Relaxed structures: Fm-3m TiC(100) on P63/mmc Ta2GaC(0001)

7 cells of TiC(100) on 8 of Ta2GaC(0001), with [011] along [11-20]; the film is strained by +1.2% and +0.2% in the plane and −0.1% along its normal. The learned potential PET-MAD placed the film on the substrate, for up to three pairs of terminations. DFT then relaxed up to 6 Å on each side of the interface, with the rest of the substrate held and the rest of the film rigid, and the same atoms of each slab alone.

The interface (58 C, 16 Ga, 32 Ta and 42 Ti atoms), relaxed in r2SCAN+rVV10:
148
Lattice="3.0966 0 0 0 21.4537 0 0 0 38.4" pbc="T T F"
Ga 0.002 1.788 6.983
Ga 1.55 4.469 6.983
Ga 0.002 7.151 6.983
Ga 1.55 9.833 6.983
Ga 0.002 12.514 6.983
Ga 1.55 15.196 6.983
Ga 0.002 17.878 6.983
Ga 1.55 20.559 6.983
Ta 1.55 0.899 9.108
Ta 0.001 3.58 9.108
Ta 1.55 6.262 9.108
Ta 0.001 8.944 9.108
Ta 1.55 11.626 9.108
Ta 0.001 14.307 9.108
Ta 1.55 16.989 9.108
Ta 0.001 19.671 9.108
C 0.002 0.003 10.344
C 1.55 2.685 10.344
C 0.002 5.367 10.344
C 1.55 8.049 10.344
C 0.002 10.73 10.344
C 1.55 13.412 10.344
C 0.002 16.094 10.344
C 1.55 18.775 10.344
Ta 0 1.792 11.602
Ta 1.548 4.474 11.602
Ta 0 7.156 11.602
Ta 1.548 9.837 11.602
Ta 0 12.519 11.602
Ta 1.548 15.201 11.602
Ta 0 17.882 11.602
Ta 1.548 20.564 11.602
Ga 1.548 0.894 13.755
Ga 0 3.576 13.755
Ga 1.548 6.257 13.755
Ga 0 8.939 13.755
Ga 1.548 11.621 13.755
Ga 0 14.303 13.755
Ga 1.548 16.984 13.755
Ga 0 19.666 13.755
Ta 0.001 7.133 15.822
Ta 1.549 9.84 15.802
Ta 1.549 4.493 15.949
Ta 0 12.548 15.881
Ta 0.001 1.835 15.965
Ta 1.549 15.18 15.97
Ta 0 17.875 15.979
Ta 1.549 20.573 15.979
C 1.549 8.085 16.965
C 0.001 10.719 16.967
C 1.549 2.774 17.207
C 0.001 5.429 17.171
C 1.549 13.337 17.174
C 0 15.992 17.222
C 1.549 18.757 17.221
C 0.001 21.448 17.225
Ta 0.001 8.951 18.232
Ta 1.55 6.497 18.315
Ta 1.549 11.408 18.294
Ta 1.549 1.002 18.415
Ta 1.549 16.873 18.436
Ta 0.001 3.715 18.511
Ta 0.001 14.118 18.497
Ta 0.001 19.659 18.498
C 0.001 7.331 19.917
C 0.001 10.555 20.021
C 0.001 1.319 20.111
C 0.001 16.698 20.321
Ti 1.549 8.951 20.573
C 0 4.21 20.705
C 0.001 13.696 20.687
C 0.001 19.709 20.703
Ti 1.548 5.643 20.786
Ti 1.549 12.238 20.783
Ti 1.549 15.189 20.839
Ti 1.549 21.134 20.819
Ti 1.549 2.735 20.864
Ti 1.549 18.218 20.853
C 1.549 8.948 22.688
C 1.549 5.874 22.82
Ti 0.001 10.492 22.848
C 1.549 12.033 22.808
C 1.549 2.767 22.888
Ti 0 4.313 22.906
Ti 0.001 7.405 22.884
Ti 0.001 13.604 22.895
C 1.549 15.138 22.881
C 1.549 18.16 22.881
Ti 0.001 19.693 22.924
C 1.549 21.22 22.876
Ti 0.001 1.258 23.003
Ti 0.001 16.65 22.959
C 0.001 10.48 24.946
C 0.001 1.285 25.024
C 0.001 4.355 25.015
Ti 1.549 5.882 25.019
C 0.001 7.43 24.951
Ti 1.549 8.96 25.003
Ti 1.549 12.022 25.012
C 0.001 13.552 25.006
Ti 1.549 15.084 25.042
C 0.001 16.624 25.017
C 0.001 19.682 25.032
Ti 1.549 2.834 25.056
Ti 1.549 18.161 25.054
Ti 1.549 21.196 25.061
Ti 0.001 1.294 27.168
C 1.55 2.823 27.175
Ti 0.001 4.359 27.168
C 1.55 5.888 27.175
Ti 0.001 7.424 27.168
C 1.55 8.953 27.175
Ti 0.001 10.488 27.168
C 1.55 12.018 27.175
Ti 0.001 13.553 27.168
C 1.55 15.082 27.175
Ti 0.001 16.618 27.168
C 1.55 18.147 27.175
Ti 0.001 19.683 27.168
C 1.55 21.212 27.175
C 0 1.291 29.322
Ti 1.549 2.826 29.307
C 0 4.356 29.322
Ti 1.549 5.891 29.307
C 0 7.42 29.322
Ti 1.549 8.956 29.307
C 0 10.485 29.322
Ti 1.549 12.02 29.307
C 0 13.55 29.322
Ti 1.549 15.085 29.307
C 0 16.615 29.322
Ti 1.549 18.15 29.307
C 0 19.68 29.322
Ti 1.549 21.215 29.307
Ti 0 1.292 31.389
Ti 0 4.357 31.389
Ti 0 7.422 31.389
Ti 0 10.487 31.389
Ti 0 13.552 31.389
Ti 0 16.616 31.389
Ti 0 19.681 31.389
C 1.549 2.824 31.486
C 1.549 5.889 31.486
C 1.549 8.954 31.486
C 1.549 12.018 31.486
C 1.549 15.083 31.486
C 1.549 18.148 31.486
C 1.549 21.213 31.486

The strained slab of Fm-3m TiC(100) alone (42 C and 42 Ti atoms), relaxed in r2SCAN+rVV10:
84
Lattice="3.0966 0 0 0 21.4537 0 0 0 24" pbc="T T F"
C 0.005 1.274 6.593
C 0.005 4.338 6.593
C 0.005 7.403 6.593
C 0.005 10.468 6.593
C 0.005 13.533 6.593
C 0.005 16.598 6.593
C 0.005 19.662 6.593
Ti 1.554 2.807 6.693
Ti 1.554 5.871 6.693
Ti 1.554 8.936 6.693
Ti 1.554 12.001 6.693
Ti 1.554 15.066 6.693
Ti 1.554 18.131 6.693
Ti 1.554 21.195 6.693
Ti 0.006 1.274 8.788
C 1.554 2.806 8.758
Ti 0.006 4.339 8.788
C 1.554 5.871 8.758
Ti 0.005 7.404 8.788
C 1.554 8.936 8.758
Ti 0.006 10.469 8.788
C 1.554 12.001 8.758
Ti 0.006 13.533 8.788
C 1.554 15.066 8.758
Ti 0.006 16.598 8.788
C 1.554 18.13 8.758
Ti 0.006 19.663 8.788
C 1.554 21.195 8.758
C 0.006 1.274 10.912
Ti 1.554 2.806 10.927
C 0.006 4.339 10.912
Ti 1.554 5.871 10.927
C 0.006 7.404 10.912
Ti 1.554 8.936 10.927
C 0.006 10.468 10.912
Ti 1.554 12.001 10.927
C 0.006 13.533 10.912
Ti 1.554 15.066 10.927
C 0.006 16.598 10.912
Ti 1.554 18.13 10.927
C 0.006 19.663 10.912
Ti 1.554 21.195 10.927
Ti 0.005 1.275 13.076
C 1.555 2.804 13.083
Ti 0.005 4.34 13.076
C 1.555 5.869 13.083
Ti 0.005 7.405 13.076
C 1.555 8.934 13.083
Ti 0.005 10.47 13.076
C 1.555 11.999 13.083
Ti 0.005 13.535 13.076
C 1.555 15.064 13.083
Ti 0.005 16.599 13.076
C 1.555 18.128 13.083
Ti 0.005 19.664 13.076
C 1.555 21.193 13.083
C 0.005 1.272 15.23
Ti 1.554 2.807 15.215
C 0.005 4.337 15.23
Ti 1.554 5.872 15.215
C 0.005 7.402 15.23
Ti 1.554 8.937 15.215
C 0.005 10.467 15.23
Ti 1.554 12.002 15.215
C 0.005 13.531 15.23
Ti 1.554 15.067 15.215
C 0.005 16.596 15.23
Ti 1.554 18.131 15.215
C 0.005 19.661 15.23
Ti 1.554 21.196 15.215
Ti 0.005 1.274 17.297
Ti 0.005 4.338 17.297
Ti 0.005 7.403 17.297
Ti 0.005 10.468 17.297
Ti 0.005 13.533 17.297
Ti 0.005 16.598 17.297
Ti 0.005 19.663 17.297
C 1.554 2.805 17.394
C 1.554 5.87 17.394
C 1.554 8.935 17.394
C 1.554 12 17.394
C 1.554 15.065 17.394
C 1.554 18.129 17.394
C 1.554 21.194 17.394
